Relaxed crystal structures

Cu2TiTe3 (C2/m), relaxed in r2SCAN:
{"group": "C2/m", "cell": {"a": 19.987, "b": 4.003, "c": 7.179, "beta": 97.69}, "sites": [["Cu", "4i", 0.0456, 0, 0.1521], ["Cu", "4i", 0.2852, 0, 0.575], ["Ti", "4i", 0.3537, 0, 0.9393], ["Te", "4i", 0.0859, 0, 0.8317], ["Te", "4i", 0.2481, 0, 0.2117], ["Te", "4i", 0.4158, 0, 0.6369]]}

Cu2CdSnTe4 (I-42m), relaxed in r2SCAN:
{"group": "I-42m", "cell": {"a": 6.253, "c": 12.376}, "sites": [["Cu", "4d", 0, 0.5, 0.25], ["Cd", "2a", 0, 0, 0], ["Sn", "2b", 0, 0, 0.5], ["Te", "8i", 0.2474, 0.2474, 0.3583]]}

Cu2ZnGeTe4 (I-4), relaxed in r2SCAN:
{"group": "I-4", "cell": {"a": 6.023, "c": 11.988}, "sites": [["Cu", "2a", 0, 0, 0], ["Cu", "2c", 0, 0.5, 0.25], ["Zn", "2b", 0, 0, 0.5], ["Ge", "2d", 0, 0.5, 0.75], ["Te", "8g", 0.2394, 0.2488, 0.1237]]}

Cu2HgGeTe4 (I-4), relaxed in r2SCAN:
{"group": "I-4", "cell": {"a": 6.122, "c": 12.273}, "sites": [["Cu", "2a", 0, 0, 0], ["Cu", "2c", 0, 0.5, 0.25], ["Hg", "2b", 0, 0, 0.5], ["Ge", "2d", 0, 0.5, 0.75], ["Te", "8g", 0.2269, 0.2358, 0.1293]]}

Cu2SnTe3 (Imm2), relaxed in r2SCAN:
{"group": "Imm2", "cell": {"a": 4.363, "b": 12.99, "c": 6.081}, "sites": [["Cu", "4d", 0, 0.3297, 0], ["Sn", "2a", 0, 0, 0.0265], ["Te", "2b", 0, 0.5, 0.2209], ["Te", "4d", 0, 0.1797, 0.2769]]}

BiCuOTe (P4/nmm), relaxed in r2SCAN:
{"group": "P4/nmm", "origin": 2, "cell": {"a": 4.026, "c": 9.644}, "sites": [["Bi", "2c", 0.25, 0.25, 0.3741], ["Cu", "2a", 0.75, 0.25, 0], ["O", "2b", 0.75, 0.25, 0.5], ["Te", "2c", 0.25, 0.25, 0.8219]]}
